Relaxed structures from a DFT study of N2O adsorbed on bare θ-TaN(0001), ending in Ta

They can include metastable forms and reference structures, such as a clean host or a free molecule. Learned potentials proposed many of the starting structures, and made any amorphous part.

A slab (N38OTa48), relaxed in r2SCAN+rVV10 with the first 36 atoms held:
87
Lattice="10.1499 0 0 -5.0749 8.79 0 0 0 26" pbc="T T F"
Ta 0 0 5
Ta 5.075 0 5
Ta 2.537 1.465 5
Ta 7.612 1.465 5
Ta 0 2.93 5
Ta 5.075 2.93 5
Ta -2.537 4.395 5
Ta 2.537 4.395 5
Ta 0 5.86 5
Ta 5.075 5.86 5
Ta -2.537 7.325 5
Ta 2.537 7.325 5
N 3.383 0 6.44
N 8.458 0 6.44
N 0.846 1.465 6.44
N 5.921 1.465 6.44
N -1.692 2.93 6.44
N 3.383 2.93 6.44
N 0.846 4.395 6.44
N 5.921 4.395 6.44
N -1.692 5.86 6.44
N 3.383 5.86 6.44
N -4.229 7.325 6.44
N 0.846 7.325 6.44
Ta 0 0 7.88
Ta 5.075 0 7.88
Ta 2.537 1.465 7.88
Ta 7.612 1.465 7.88
Ta 0 2.93 7.88
Ta 5.075 2.93 7.88
Ta -2.537 4.395 7.88
Ta 2.537 4.395 7.88
Ta 0 5.86 7.88
Ta 5.075 5.86 7.88
Ta -2.537 7.325 7.88
Ta 2.537 7.325 7.88
N 3.381 0.003 9.331
N 0.849 1.465 9.325
N 5.918 1.461 9.323
N 3.383 2.926 9.325
N 8.456 2.928 9.322
N 0.843 4.395 9.325
N 5.924 4.395 9.319
N -1.69 5.862 9.327
N 3.384 5.861 9.319
N -4.226 7.328 9.323
N 0.839 7.321 9.327
N 3.381 8.788 9.32
Ta -0.001 0.003 10.766
Ta 2.539 1.465 10.783
Ta 7.606 1.456 10.761
Ta -0.001 2.928 10.761
Ta 5.08 2.929 10.766
Ta -2.535 4.401 10.766
Ta 2.542 4.396 10.759
Ta -0.004 5.855 10.784
Ta 5.081 5.864 10.758
Ta -2.535 7.329 10.779
Ta 2.53 7.323 10.761
Ta -0.006 8.785 10.779
N 3.402 5.873 12.149
N 3.375 0.011 12.216
N 0.845 1.469 12.185
N 5.916 1.451 12.178
N 3.391 2.937 12.179
N 8.437 2.919 12.157
N 0.853 4.379 12.184
N 5.934 4.403 12.173
N -1.692 5.859 12.208
N -4.229 7.331 12.174
N 0.835 7.311 12.201
N 3.368 8.778 12.174
Ta -0.095 2.885 13.631
Ta 5.079 2.934 13.621
Ta 2.614 4.462 13.615
Ta 5.089 5.865 13.629
Ta 2.543 7.33 13.625
Ta 5.066 8.733 13.624
Ta 7.588 1.446 13.654
Ta 2.5 1.52 13.724
Ta 7.591 4.399 13.657
Ta 0.056 5.808 13.704
Ta -2.525 7.328 13.665
Ta -0.014 8.784 13.664
O 8.397 2.916 14.818
N 1.621 3.054 14.894
N 0.948 4.254 14.959

A slab (N38OTa48), relaxed in rev-vdW-DF2 with the first 36 atoms held:
87
Lattice="10.1844 0 0 -5.0922 8.8199 0 0 0 26.0884" pbc="T T F"
Ta 0 0 5.017
Ta 5.092 0 5.017
Ta 2.546 1.47 5.017
Ta 7.638 1.47 5.017
Ta 0 2.94 5.017
Ta 5.092 2.94 5.017
Ta -2.546 4.41 5.017
Ta 2.546 4.41 5.017
Ta 0 5.88 5.017
Ta 5.092 5.88 5.017
Ta -2.546 7.35 5.017
Ta 2.546 7.35 5.017
N 3.394 0 6.462
N 8.487 0 6.462
N 0.849 1.47 6.462
N 5.941 1.47 6.462
N -1.698 2.94 6.462
N 3.395 2.94 6.462
N 0.849 4.41 6.462
N 5.941 4.41 6.462
N -1.698 5.88 6.462
N 3.394 5.88 6.462
N -4.243 7.35 6.462
N 0.849 7.35 6.462
Ta 0 0 7.907
Ta 5.092 0 7.907
Ta 2.546 1.47 7.907
Ta 7.638 1.47 7.907
Ta 0 2.94 7.907
Ta 5.092 2.94 7.907
Ta -2.546 4.41 7.907
Ta 2.546 4.41 7.907
Ta 0 5.88 7.907
Ta 5.092 5.88 7.907
Ta -2.546 7.35 7.907
Ta 2.546 7.35 7.907
N 3.397 0 9.355
N 0.847 1.466 9.354
N 5.939 1.473 9.36
N 3.398 2.938 9.357
N 8.486 2.937 9.355
N 0.847 4.409 9.352
N 5.94 4.406 9.356
N -1.694 5.879 9.354
N 3.392 5.884 9.358
N -4.243 7.35 9.351
N 0.851 7.352 9.359
N 3.391 8.819 9.358
Ta 5.096 0.004 10.813
Ta 2.546 1.467 10.8
Ta 7.633 1.469 10.813
Ta -0.003 2.932 10.798
Ta 5.092 2.94 10.817
Ta -2.544 4.408 10.8
Ta 2.542 4.413 10.797
Ta 0.008 5.883 10.804
Ta 5.092 5.884 10.796
Ta -2.538 7.349 10.797
Ta 2.544 7.353 10.82
Ta 5.086 8.814 10.804
N 0.839 1.45 12.216
N 5.934 1.48 12.243
N 3.397 2.935 12.22
N 8.485 2.936 12.214
N 0.831 4.395 12.205
N 5.942 4.404 12.22
N -1.677 5.878 12.216
N 3.386 5.893 12.226
N -4.224 7.356 12.204
N 0.859 7.357 12.246
N -1.694 8.819 12.214
N 3.381 8.814 12.247
Ta 2.486 4.345 13.638
Ta 5.171 5.898 13.637
Ta 0.007 0.005 13.683
Ta 5.1 0.034 13.698
Ta 2.521 1.419 13.67
Ta 7.604 1.479 13.698
Ta -0.02 2.916 13.681
Ta -2.491 4.404 13.669
Ta -0.012 5.877 13.683
Ta -2.518 7.354 13.68
Ta 5.034 3.041 13.77
Ta 2.547 7.347 13.818
N 3.551 5.598 14.944
N 4.25 4.417 15.192
O 2.998 6.583 15.773

A slab (N38OTa48), relaxed in vdW-DF2 with the first 36 atoms held:
87
Lattice="10.427 0 0 -5.2135 9.03 0 0 0 26.7098" pbc="T T F"
Ta 0 0 5.136
Ta 5.214 0 5.136
Ta 2.606 1.505 5.136
Ta 7.82 1.505 5.136
Ta 0 3.01 5.136
Ta 5.214 3.01 5.136
Ta -2.606 4.515 5.136
Ta 2.606 4.515 5.136
Ta 0 6.02 5.136
Ta 5.213 6.02 5.136
Ta -2.606 7.525 5.136
Ta 2.606 7.525 5.136
N 3.475 0 6.616
N 8.689 0 6.616
N 0.869 1.505 6.616
N 6.083 1.505 6.616
N -1.738 3.01 6.616
N 3.475 3.01 6.616
N 0.869 4.515 6.616
N 6.083 4.515 6.616
N -1.738 6.02 6.616
N 3.475 6.02 6.616
N -4.345 7.525 6.616
N 0.869 7.525 6.616
Ta 0 0 8.095
Ta 5.214 0 8.095
Ta 2.606 1.505 8.095
Ta 7.82 1.505 8.095
Ta 0 3.01 8.095
Ta 5.214 3.01 8.095
Ta -2.606 4.515 8.095
Ta 2.606 4.515 8.095
Ta 0 6.02 8.095
Ta 5.213 6.02 8.095
Ta -2.606 7.525 8.095
Ta 2.606 7.525 8.095
N 0.867 1.501 9.576
N 6.08 1.508 9.582
N 3.479 3.008 9.579
N 8.688 3.007 9.577
N 0.868 4.514 9.573
N 6.081 4.51 9.579
N -1.735 6.019 9.576
N 3.473 6.023 9.581
N -4.344 7.525 9.573
N 0.871 7.527 9.582
N -1.736 9.029 9.577
N 3.472 9.028 9.582
Ta 5.216 0.004 11.07
Ta 2.607 1.501 11.058
Ta 7.816 1.504 11.07
Ta -0.001 3.003 11.055
Ta 5.213 3.009 11.079
Ta -2.604 4.513 11.057
Ta 2.605 4.519 11.054
Ta 0.009 6.023 11.062
Ta 5.212 6.023 11.054
Ta -2.6 7.523 11.055
Ta 2.605 7.528 11.086
Ta 5.206 9.023 11.062
N 0.859 1.481 12.498
N 6.077 1.511 12.526
N -1.738 3.008 12.495
N 3.474 3.009 12.508
N 0.859 4.499 12.486
N 6.082 4.514 12.508
N -1.713 6.016 12.498
N 3.469 6.03 12.502
N -4.328 7.523 12.486
N 0.875 7.535 12.529
N -1.738 9.028 12.496
N 3.461 9.028 12.53
Ta 0.01 0.013 14.015
Ta 5.225 0.031 14.027
Ta 2.573 1.443 14.001
Ta 7.785 1.508 14.027
Ta -0.028 2.983 14.014
Ta 2.526 4.433 13.967
Ta -2.537 4.508 13.999
Ta -0.022 6.018 14.015
Ta 5.317 6.047 13.966
Ta -2.572 7.534 14.013
Ta 5.164 3.095 14.115
Ta 2.594 7.545 14.182
N 3.679 5.656 15.264
N 4.384 4.469 15.556
O 3.089 6.706 16.104

A slab (N38OTa48), relaxed in rev-vdW-DF2 with the first 36 atoms held:
87
Lattice="10.1844 0 0 -5.0922 8.8199 0 0 0 26.0884" pbc="T T F"
Ta 0 0 5.017
Ta 5.092 0 5.017
Ta 2.546 1.47 5.017
Ta 7.638 1.47 5.017
Ta 0 2.94 5.017
Ta 5.092 2.94 5.017
Ta -2.546 4.41 5.017
Ta 2.546 4.41 5.017
Ta 0 5.88 5.017
Ta 5.092 5.88 5.017
Ta -2.546 7.35 5.017
Ta 2.546 7.35 5.017
N 3.394 0 6.462
N 8.487 0 6.462
N 0.849 1.47 6.462
N 5.941 1.47 6.462
N -1.698 2.94 6.462
N 3.395 2.94 6.462
N 0.849 4.41 6.462
N 5.941 4.41 6.462
N -1.698 5.88 6.462
N 3.394 5.88 6.462
N -4.243 7.35 6.462
N 0.849 7.35 6.462
Ta 0 0 7.907
Ta 5.092 0 7.907
Ta 2.546 1.47 7.907
Ta 7.638 1.47 7.907
Ta 0 2.94 7.907
Ta 5.092 2.94 7.907
Ta -2.546 4.41 7.907
Ta 2.546 4.41 7.907
Ta 0 5.88 7.907
Ta 5.092 5.88 7.907
Ta -2.546 7.35 7.907
Ta 2.546 7.35 7.907
N 3.393 0.003 9.363
N 0.852 1.469 9.356
N 5.939 1.466 9.354
N 3.396 2.936 9.356
N 8.485 2.938 9.353
N 0.847 4.411 9.356
N 5.945 4.41 9.351
N -1.695 5.883 9.358
N 3.396 5.881 9.351
N 0.843 7.346 9.359
N -4.24 7.353 9.356
N 3.393 8.817 9.352
Ta -0.001 0.003 10.803
Ta 2.548 1.47 10.819
Ta 7.632 1.46 10.796
Ta -0.001 2.938 10.795
Ta 5.098 2.939 10.802
Ta -2.544 4.416 10.802
Ta 2.552 4.412 10.794
Ta -0.003 5.875 10.819
Ta 5.099 5.884 10.795
Ta 2.54 7.347 10.8
Ta -2.542 7.355 10.816
Ta -0.006 8.814 10.816
N 0.851 1.475 12.225
N 5.937 1.456 12.219
N 3.402 2.943 12.218
N 8.464 2.927 12.197
N 0.856 4.393 12.222
N 5.956 4.417 12.214
N 3.416 5.892 12.192
N 0.84 7.334 12.245
N -4.241 7.357 12.216
N 3.381 8.808 12.217
N 3.386 0.015 12.258
N -1.696 5.878 12.251
Ta 7.617 1.453 13.693
Ta -0.084 2.897 13.662
Ta 5.09 2.939 13.664
Ta 7.62 4.415 13.697
Ta 2.617 4.457 13.651
Ta 0.057 5.825 13.748
Ta 5.107 5.882 13.672
Ta -2.534 7.355 13.709
Ta 2.554 7.354 13.673
Ta -0.013 8.816 13.707
Ta 5.092 8.763 13.669
Ta 2.501 1.546 13.768
O 8.423 2.921 14.868
N 1.61 3.082 14.994
N 0.94 4.286 15.003

A slab (N38OTa48), relaxed in vdW-DF2 with the first 36 atoms held:
87
Lattice="10.427 0 0 -5.2135 9.03 0 0 0 26.7098" pbc="T T F"
Ta 0 0 5.136
Ta 5.214 0 5.136
Ta 2.606 1.505 5.136
Ta 7.82 1.505 5.136
Ta 0 3.01 5.136
Ta 5.214 3.01 5.136
Ta -2.606 4.515 5.136
Ta 2.606 4.515 5.136
Ta 0 6.02 5.136
Ta 5.213 6.02 5.136
Ta -2.606 7.525 5.136
Ta 2.606 7.525 5.136
N 3.475 0 6.616
N 8.689 0 6.616
N 0.869 1.505 6.616
N 6.083 1.505 6.616
N -1.738 3.01 6.616
N 3.475 3.01 6.616
N 0.869 4.515 6.616
N 6.083 4.515 6.616
N -1.738 6.02 6.616
N 3.475 6.02 6.616
N -4.345 7.525 6.616
N 0.869 7.525 6.616
Ta 0 0 8.095
Ta 5.214 0 8.095
Ta 2.606 1.505 8.095
Ta 7.82 1.505 8.095
Ta 0 3.01 8.095
Ta 5.214 3.01 8.095
Ta -2.606 4.515 8.095
Ta 2.606 4.515 8.095
Ta 0 6.02 8.095
Ta 5.213 6.02 8.095
Ta -2.606 7.525 8.095
Ta 2.606 7.525 8.095
N 3.473 0.003 9.586
N 0.873 1.505 9.58
N 6.08 1.501 9.577
N 3.476 3.006 9.58
N 8.688 3.008 9.576
N 0.867 4.515 9.579
N 6.086 4.515 9.573
N -1.736 6.022 9.582
N 3.476 6.02 9.573
N -4.341 7.528 9.578
N 0.862 7.521 9.582
N 3.473 9.028 9.574
Ta -0.002 0.004 11.06
Ta 2.609 1.507 11.08
Ta 7.814 1.496 11.053
Ta 0.001 3.008 11.055
Ta 5.221 3.009 11.061
Ta -2.603 4.521 11.06
Ta 2.611 4.515 11.053
Ta -0.004 6.015 11.08
Ta 5.219 6.025 11.052
Ta -2.605 7.531 11.074
Ta 2.599 7.521 11.055
Ta -0.006 9.025 11.074
N 3.465 0.015 12.543
N 0.863 1.512 12.512
N 6.081 1.487 12.502
N 3.489 3.023 12.505
N 8.675 2.998 12.482
N 0.874 4.5 12.509
N 6.101 4.526 12.498
N -1.74 6.019 12.537
N 3.492 6.027 12.471
N -4.346 7.532 12.497
N 0.856 7.508 12.529
N 3.455 9.017 12.499
Ta 7.783 1.475 14.027
Ta -0.119 2.953 14.007
Ta 5.21 3.014 13.995
Ta 7.788 4.527 14.031
Ta 2.708 4.604 13.99
Ta 5.235 6.026 14.006
Ta -2.589 7.523 14.042
Ta 2.613 7.541 14
Ta -0.013 9.025 14.04
Ta 5.207 8.962 13.997
Ta 2.576 1.542 14.104
Ta 0.067 5.965 14.079
O 8.61 2.995 15.212
N 1.669 3.124 15.239
N 0.995 4.35 15.356
